Relaxed surfaces of SrAs2Al2Ge2 (R-3m)

Miller indices refer to the conventional cell with roughly a = 4.0 Å, c = 34.9 Å. A slab's termination, or an adsorbate's site, needn't be the most stable one. Unless it was free, the lattice is the bulk crystal's, which may come from another functional.

A (01-15) slab (8 Al, 8 As, 8 Ge and 4 Sr atoms), relaxed in r2SCAN+rVV10:
28
Lattice="4.02 0 0 2.01 13.2433 0 0 0 26.2603" pbc="T T F"
Ge 2.01 1.327 8.12
Sr 2.01 7.172 8.311
As 4.02 9.612 8.323
Al 2.01 11.027 8.406
As 4.02 4.935 8.51
Ge 4.02 0.163 8.809
Al 2.01 3.606 9.1
Al 4.02 9.356 10.87
Ge 2.01 12.866 11.298
As 2.01 7.982 11.42
Sr 4.02 5.59 11.53
As 2.01 3.223 11.671
Ge 4.02 11.588 11.896
Al 4.02 1.882 12.308
Al 2.01 7.825 13.953
Ge 4.02 11.362 14.364
As 4.02 6.484 14.589
Sr 2.01 4.118 14.73
As 4.02 1.725 14.841
Ge 2.01 10.085 14.962
Al 2.01 0.351 15.39
Al 4.02 6.102 17.16
Ge 2.01 9.545 17.451
As 2.01 4.772 17.75
As 2.01 0.095 17.938
Sr 4.02 2.536 17.95
Al 2.01 11.924 17.855
Ge 4.02 8.381 18.141

A (01-12) slab (16 Al, 16 As, 16 Ge and 8 Sr atoms), relaxed in r2SCAN+rVV10:
56
Lattice="8.0401 0 0 0 12.1286 0 0 0 29.0278" pbc="T T F"
Ge 4.539 4.861 8.081
Al 4.158 2.438 8.342
Al 7.942 2.19 8.393
As 5.982 0.747 8.594
As 2.05 1.041 8.556
Ge 6.888 4.399 8.791
Sr 0.003 10.682 9.239
Sr 3.969 10.655 9.224
As 1.984 8.533 10.041
As 6.002 8.584 10.045
Ge 4.021 4.995 10.593
Ge 8.015 5.106 10.781
Al 4.011 7.445 11.017
Al 6.015 1.411 11.096
Al 1.983 1.464 11.085
Al 7.991 7.551 11.065
Ge 1.993 3.895 11.519
Ge 5.95 3.852 11.637
As 8.039 0.248 11.991
As 3.987 0.255 11.978
Sr 2.012 10.074 12.739
Sr 6.01 10.114 12.748
As 4.029 7.837 13.545
As 8.032 7.891 13.576
Ge 1.982 4.294 13.975
Ge 6.075 4.255 14.09
Al 0.012 0.749 14.479
Al 4.017 0.76 14.468
Al 2.009 6.704 14.492
Al 6.044 6.693 14.503
Ge 3.986 3.197 14.881
Ge 0.038 3.159 14.996
As 2.028 11.69 15.395
As 6.032 11.745 15.427
Sr 0.009 9.507 16.232
Sr 4.051 9.467 16.223
As 2.022 7.205 16.98
As 6.074 7.198 16.994
Ge 4.111 3.601 17.334
Ge 0.027 3.558 17.452
Al 0.037 5.989 17.886
Al 4.046 6.042 17.875
Al 2.07 12.031 17.906
Al 6.05 0.007 17.955
Ge 2.046 2.347 18.19
Ge 6.04 2.458 18.378
As 0.036 11.048 18.93
As 4.059 10.997 18.926
Sr 2.018 8.899 19.732
Sr 6.091 8.926 19.747
Ge 3.173 3.053 20.18
As 8.011 6.412 20.415
As 4.079 6.705 20.377
Al 5.903 5.015 20.629
Al 2.118 5.262 20.578
Ge 5.522 2.592 20.89

A (01-18) slab (16 Al, 16 As, 16 Ge and 8 Sr atoms), relaxed in r2SCAN+rVV10:
56
Lattice="8.0401 0 0 0 15.0966 0 0 0 26.3812" pbc="T T F"
Sr 0 0.397 7.699
As 2.023 2.454 8.071
As 6.017 2.454 8.071
Al 0 3.812 8.491
Al 4.02 3.786 8.453
Ge 2.019 7.301 8.966
Ge 6.021 7.301 8.966
Ge 0 6.044 9.383
Ge 4.02 6.007 9.392
As 0 10.735 10.056
As 4.02 10.711 10.073
Al 2.011 9.317 10.393
Al 6.03 9.317 10.393
Sr 2.039 12.928 10.429
Sr 6.001 12.928 10.429
Al 2.049 1.668 10.489
Al 5.991 1.668 10.489
As 0 0.203 10.723
As 4.02 0.19 10.719
Ge 0 5.004 11.705
Ge 4.02 4.99 11.723
Ge 2.003 3.613 12.004
Ge 6.037 3.613 12.004
As 2 8.428 12.832
As 6.04 8.428 12.832
Al 0 6.972 13.212
Al 4.02 7.011 13.165
Sr 0 10.825 13.185
Sr 4.02 10.804 13.197
Al 0 14.618 13.216
Al 4.02 14.657 13.169
As 2.02 13.201 13.549
As 6.02 13.201 13.549
Ge 2.017 2.92 14.377
Ge 6.024 2.92 14.377
Ge 0 1.543 14.658
Ge 4.02 1.529 14.676
As 0 6.343 15.662
As 4.02 6.329 15.659
Al 1.971 4.864 15.893
Al 6.069 4.864 15.893
Sr 1.981 8.701 15.953
Sr 6.059 8.701 15.953
Al 2.01 12.312 15.988
Al 6.031 12.312 15.988
As 0 10.918 16.308
As 4.02 10.894 16.325
Ge 0 0.526 16.99
Ge 4.02 0.489 16.998
Ge 2.001 14.329 17.415
Ge 6.039 14.329 17.415
Al 0 2.747 17.928
Al 4.02 2.72 17.89
As 1.997 4.078 18.31
As 6.043 4.078 18.31
Sr 4.02 6.136 18.682

A (0 1 -1 11) slab (10 Al, 10 As, 10 Ge and 5 Sr atoms), relaxed in r2SCAN+rVV10:
35
Lattice="4.02 0 0 2.01 17.4548 0 0 0 26.3674" pbc="T T F"
As 4.02 14.808 7.552
Ge 4.02 9.195 7.966
Al 2.01 13.613 8.143
Sr 2.01 17.103 8.283
As 2.01 1.922 9.036
Ge 2.01 8.241 9.001
Al 4.02 3.192 9.622
Al 4.02 10.58 10.048
As 2.01 12.187 10.082
Ge 2.01 6.584 10.788
Sr 4.02 14.547 10.809
Ge 4.02 5.205 10.983
Al 2.01 0.873 11.391
As 2.01 16.849 11.44
As 4.02 9.72 12.456
Al 2.01 8.228 12.623
Ge 4.02 3.983 13.15
Ge 2.01 2.551 13.218
Sr 2.01 11.995 13.184
Al 2.01 15.762 13.745
As 4.02 14.269 13.911
As 2.01 7.14 14.927
Al 4.02 5.662 14.976
Ge 2.01 1.329 15.385
Sr 4.02 9.442 15.559
Ge 2.01 17.405 15.58
As 2.01 11.802 16.285
Al 4.02 13.409 16.319
Al 2.01 3.343 16.746
As 4.02 4.612 17.331
Ge 2.01 15.748 17.367
Sr 2.01 6.886 18.085
Al 2.01 10.376 18.224
Ge 4.02 14.794 18.401
As 4.02 9.181 18.816
